Relaxed structures: R-3m KBiS2(10-14) on P-3m1 BaMg2P2(10-11)

4 cells of KBiS2(10-14) on 4 of BaMg2P2(10-11), with [20-2-1] along [1-210]; the film is strained by +3.0% and −0.6% in the plane and −0.1% along its normal. The learned potential PET-MAD placed the film on the substrate, for up to three pairs of terminations. DFT then relaxed up to 6 Å on each side of the interface, with the rest of the substrate held and the rest of the film rigid, and the same atoms of each slab alone.

The interface (28 Ba, 28 Bi, 28 K, 56 Mg, 56 P and 56 S atoms), relaxed in r2SCAN+rVV10:
252
Lattice="-8.7 0 0 0 -16.9263 0 0 0 56" pbc="T T F"
Mg -4.349 -13.741 6.982
Mg 0 -13.741 6.982
Mg -6.524 -5.278 6.982
Mg -2.175 -5.278 6.982
P -6.523 -12.518 7.375
P -2.173 -12.518 7.375
P -8.698 -4.054 7.375
P -4.348 -4.054 7.375
Ba -8.697 -10.03 7.484
Ba -4.348 -10.03 7.484
Ba -6.522 -1.567 7.484
Ba -2.172 -1.567 7.484
P -4.35 -16.107 7.825
P 0 -16.107 7.825
P -6.525 -7.644 7.825
P -2.175 -7.644 7.825
Mg -6.524 -14.935 8.649
Mg -2.174 -14.935 8.649
Mg -8.699 -6.472 8.649
Mg -4.349 -6.472 8.649
Mg -6.525 -12.075 9.962
Mg -2.175 -12.075 9.962
Mg -4.35 -3.612 9.962
Mg 0 -3.612 9.962
P -4.351 -10.827 10.716
P 0 -10.827 10.716
P -6.526 -2.363 10.716
P -2.175 -2.363 10.716
Ba -4.35 -16.855 10.968
Ba 0 -16.855 10.968
Ba -6.525 -8.392 10.968
Ba -2.175 -8.392 10.968
P -6.526 -14.4 11.182
P -2.176 -14.4 11.182
P -4.351 -5.937 11.182
P -0.001 -5.937 11.182
Mg -4.35 -13.168 11.926
Mg 0 -13.168 11.926
Mg -6.525 -4.705 11.926
Mg -2.175 -4.705 11.926
Mg -4.35 -10.387 13.348
Mg 0 -10.387 13.348
Mg -6.525 -1.924 13.348
Mg -2.175 -1.924 13.348
P -6.525 -9.149 14.135
P -2.175 -9.149 14.135
P -4.35 -0.685 14.135
P 0 -0.685 14.135
Ba -6.525 -15.171 14.324
Ba -2.175 -15.171 14.324
Ba -4.35 -6.708 14.324
Ba 0 -6.708 14.324
P -4.35 -12.73 14.513
P 0 -12.73 14.513
P -6.525 -4.267 14.513
P -2.175 -4.267 14.513
Mg -6.525 -11.491 15.299
Mg -2.175 -11.491 15.299
Mg -4.35 -3.028 15.299
Mg 0 -3.028 15.299
Mg -6.525 -8.71 16.722
Mg -2.175 -8.71 16.722
Mg -4.35 -0.247 16.722
Mg 0 -0.247 16.722
P -6.525 -15.935 17.508
P -2.175 -15.935 17.508
P -4.35 -7.472 17.508
P 0 -7.472 17.508
Ba -4.35 -13.494 17.697
Ba 0 -13.494 17.697
Ba -6.525 -5.031 17.697
Ba -2.175 -5.031 17.697
P -6.525 -11.053 17.886
P -2.175 -11.053 17.886
P -4.35 -2.59 17.886
P 0 -2.59 17.886
Mg -4.35 -9.814 18.673
Mg 0 -9.814 18.673
Mg -6.525 -1.351 18.673
Mg -2.175 -1.351 18.673
Mg -6.525 -15.496 20.095
Mg -2.175 -15.496 20.095
Mg -4.35 -7.033 20.095
Mg 0 -7.033 20.095
P -4.35 -14.258 20.882
P 0 -14.258 20.882
P -6.525 -5.795 20.882
P -2.175 -5.795 20.882
Ba -6.525 -11.817 21.071
Ba -2.175 -11.817 21.071
Ba -4.35 -3.354 21.071
Ba 0 -3.354 21.071
P -4.35 -9.376 21.26
P 0 -9.376 21.26
P -6.525 -0.913 21.26
P -2.175 -0.913 21.26
Mg -4.35 -16.601 22.046
Mg 0 -16.601 22.046
Mg -6.525 -8.138 22.046
Mg -2.175 -8.138 22.046
Mg -4.35 -13.819 23.468
Mg 0 -13.819 23.468
Mg -6.525 -5.356 23.468
Mg -2.175 -5.356 23.468
P -2.189 -12.566 24.242
P -4.352 -4.141 24.239
P 0.001 -4.114 24.207
P -6.507 -12.584 24.271
Ba -0.01 -10.132 24.441
Ba -6.512 -1.674 24.444
Ba -2.168 -1.668 24.441
Ba -4.357 -10.116 24.45
P -8.652 -16.167 24.645
P -4.306 -16.176 24.645
P -6.566 -7.702 24.63
P -2.22 -7.717 24.658
Mg -6.455 -14.963 25.389
Mg -2.126 -14.947 25.405
Mg -4.403 -6.477 25.404
Mg -0.066 -6.446 25.399
Mg -2.009 -12.152 26.794
Mg -6.495 -12.089 26.827
Mg -4.399 -3.62 26.782
Mg -0.097 -3.639 26.758
P -8.687 -10.887 27.616
P -6.501 -2.417 27.606
P -2.179 -2.415 27.584
P -4.395 -10.867 27.785
Ba -6.712 -8.389 27.817
P -1.954 -14.487 27.937
Ba -2.265 -8.426 27.921
P -0.212 -5.969 27.94
Ba -8.566 -0.018 27.906
P -6.3 -14.482 27.974
P -4.531 -6.017 28.017
Ba -4.213 -0.03 27.957
Mg -4.063 -13.297 28.626
Mg -6.76 -4.738 28.599
Mg -8.473 -13.23 28.67
Mg -2.39 -4.713 28.664
Bi -5.064 -10.622 30.599
Bi -5.855 -14.951 30.947
S -7.05 -8.53 30.864
K -0.989 -2.329 30.914
S -7.38 -0.242 30.909
S -7.666 -13.085 31.034
K -0.848 -10.749 30.959
S -3.215 -8.756 31.033
Bi -5.175 -6.516 31.016
S -7.079 -4.529 31.043
Bi -5.386 -2.286 30.983
K -1.35 -15.067 31.127
S -3.523 -12.836 31.063
K -0.735 -6.564 31.141
S -3.184 -4.412 31.127
S -3.486 -0.256 31.097
S -5.363 -2.318 33.691
S -5.396 -14.976 33.805
S -5.29 -10.755 33.806
S -5.259 -6.573 33.819
K -7.699 -8.68 33.937
Bi -3.438 -0.172 33.9
K -7.781 -12.875 34.036
Bi -3.504 -12.87 33.962
Bi -3.422 -8.762 34.007
Bi -3.304 -4.466 33.958
K -7.715 -4.425 34.025
K -7.787 -0.19 33.984
S -1.506 -15.037 34.146
S -1.458 -10.793 34.116
S -1.42 -6.512 34.142
S -1.47 -2.303 34.1
S -3.46 -12.903 36.793
S -3.46 -8.671 36.793
S -3.46 -4.44 36.793
S -3.46 -0.208 36.793
K -5.868 -15.015 36.933
Bi -1.519 -15.018 36.931
K -5.868 -10.784 36.933
Bi -1.519 -10.787 36.931
K -5.868 -6.552 36.933
Bi -1.519 -6.555 36.931
K -5.868 -2.321 36.933
Bi -1.519 -2.324 36.931
S -8.276 -12.899 37.072
S -8.276 -8.667 37.072
S -8.276 -4.436 37.072
S -8.276 -0.204 37.072
S -1.544 -15.019 39.778
S -1.544 -10.787 39.778
S -1.544 -6.556 39.778
S -1.544 -2.324 39.778
Bi -8.303 -12.903 39.916
K -3.951 -12.899 39.918
Bi -8.303 -8.671 39.916
K -3.951 -8.668 39.918
Bi -8.303 -4.439 39.916
K -3.951 -4.436 39.918
Bi -8.303 -0.208 39.916
K -3.951 -0.205 39.918
S -6.359 -15.015 40.057
S -6.359 -10.783 40.057
S -6.359 -6.551 40.057
S -6.359 -2.32 40.057
S -8.327 -12.903 42.764
S -8.327 -8.671 42.764
S -8.327 -4.44 42.764
S -8.327 -0.208 42.764
Bi -6.386 -15.018 42.902
K -2.035 -15.015 42.904
Bi -6.386 -10.787 42.902
K -2.035 -10.784 42.904
Bi -6.386 -6.555 42.902
K -2.035 -6.552 42.904
Bi -6.386 -2.324 42.902
K -2.035 -2.321 42.904
S -4.443 -12.899 43.043
S -4.443 -8.667 43.043
S -4.443 -4.436 43.043
S -4.443 -0.204 43.043
S -6.428 -15.018 45.799
S -6.428 -10.786 45.799
S -6.428 -6.555 45.799
S -6.428 -2.323 45.799
K -0.102 -12.903 45.886
K -0.102 -8.672 45.886
K -0.102 -4.44 45.886
K -0.102 -0.209 45.886
Bi -4.57 -12.9 46.017
Bi -4.57 -8.669 46.017
Bi -4.57 -4.437 46.017
Bi -4.57 -0.206 46.017
S -2.516 -15.017 46.126
S -2.516 -10.785 46.126
S -2.516 -6.553 46.126
S -2.516 -2.322 46.126
Bi -2.44 -14.993 48.727
S -4.552 -12.911 48.685
Bi -2.44 -10.761 48.727
S -4.552 -8.68 48.685
Bi -2.44 -6.529 48.727
S -4.552 -4.448 48.685
Bi -2.44 -2.298 48.727
S -4.552 -0.217 48.685
S -0.668 -12.907 48.925
S -0.668 -8.675 48.925
S -0.668 -4.444 48.925
S -0.668 -0.212 48.925
K -6.923 -15.026 49.029
K -6.923 -10.794 49.029
K -6.923 -6.563 49.029
K -6.923 -2.331 49.029

The strained slab of R-3m KBiS2(10-14) alone (28 Bi, 28 K and 56 S atoms), relaxed in r2SCAN+rVV10:
112
Lattice="-8.7 0 0 0 -16.9263 0 0 0 32" pbc="T T F"
K -0.967 -14.975 6.906
K -0.947 -10.743 6.917
K -0.966 -6.512 6.906
K -0.947 -2.28 6.915
S -7.211 -12.89 7.014
S -7.226 -8.636 7.011
S -7.211 -4.427 7.014
S -7.226 -0.172 7.011
Bi -5.432 -15.187 7.209
Bi -5.401 -10.961 7.213
Bi -5.432 -6.724 7.209
Bi -5.401 -2.497 7.213
S -3.321 -12.831 7.252
S -3.323 -8.626 7.252
S -3.321 -4.368 7.252
S -3.324 -0.163 7.251
S -5.345 -15.046 9.815
S -5.347 -10.812 9.816
S -5.344 -6.583 9.815
S -5.346 -2.349 9.816
Bi -3.296 -12.905 9.94
Bi -3.3 -8.674 9.93
Bi -3.296 -4.442 9.941
Bi -3.3 -0.211 9.93
K -7.753 -12.919 10.047
K -7.756 -8.684 10.046
K -7.753 -4.456 10.047
K -7.756 -0.221 10.046
S -1.445 -15.024 10.126
S -1.442 -10.797 10.133
S -1.445 -6.561 10.126
S -1.442 -2.334 10.132
S -3.432 -12.908 12.885
S -3.432 -8.676 12.885
S -3.432 -4.445 12.885
S -3.432 -0.213 12.885
K -5.84 -15.02 13.025
Bi -1.492 -15.023 13.023
K -5.84 -10.788 13.025
Bi -1.492 -10.792 13.023
K -5.84 -6.557 13.025
Bi -1.492 -6.56 13.023
K -5.84 -2.325 13.025
Bi -1.492 -2.328 13.023
S -8.248 -12.904 13.164
S -8.248 -8.672 13.164
S -8.248 -4.441 13.164
S -8.248 -0.209 13.164
S -1.516 -15.024 15.87
S -1.516 -10.792 15.87
S -1.516 -6.56 15.87
S -1.516 -2.329 15.87
Bi -8.275 -12.908 16.008
K -3.924 -12.904 16.01
Bi -8.275 -8.676 16.008
K -3.924 -8.673 16.01
Bi -8.275 -4.444 16.008
K -3.924 -4.441 16.01
Bi -8.275 -0.213 16.008
K -3.924 -0.209 16.01
S -6.332 -15.019 16.149
S -6.332 -10.788 16.149
S -6.332 -6.556 16.149
S -6.332 -2.325 16.149
S -8.299 -12.908 18.856
S -8.299 -8.676 18.856
S -8.299 -4.445 18.856
S -8.299 -0.213 18.856
Bi -6.358 -15.023 18.994
K -2.007 -15.02 18.996
Bi -6.358 -10.792 18.994
K -2.007 -10.788 18.996
Bi -6.358 -6.56 18.994
K -2.007 -6.557 18.996
Bi -6.358 -2.328 18.994
K -2.007 -2.325 18.996
S -4.415 -12.904 19.135
S -4.415 -8.672 19.135
S -4.415 -4.441 19.135
S -4.415 -0.209 19.135
S -6.4 -15.023 21.891
S -6.4 -10.791 21.891
S -6.4 -6.559 21.891
S -6.4 -2.328 21.891
K -0.075 -12.908 21.978
K -0.075 -8.676 21.978
K -0.075 -4.445 21.978
K -0.075 -0.213 21.978
Bi -4.542 -12.905 22.109
Bi -4.542 -8.674 22.109
Bi -4.542 -4.442 22.109
Bi -4.542 -0.21 22.109
S -2.489 -15.021 22.218
S -2.489 -10.79 22.218
S -2.489 -6.558 22.218
S -2.489 -2.327 22.218
Bi -2.412 -14.997 24.819
S -4.524 -12.916 24.777
Bi -2.412 -10.766 24.819
S -4.524 -8.685 24.777
Bi -2.412 -6.534 24.819
S -4.524 -4.453 24.777
Bi -2.412 -2.303 24.819
S -4.524 -0.222 24.777
S -0.64 -12.912 25.017
S -0.64 -8.68 25.017
S -0.64 -4.449 25.017
S -0.64 -0.217 25.017
K -6.896 -15.031 25.121
K -6.896 -10.799 25.121
K -6.896 -6.568 25.121
K -6.896 -2.336 25.121
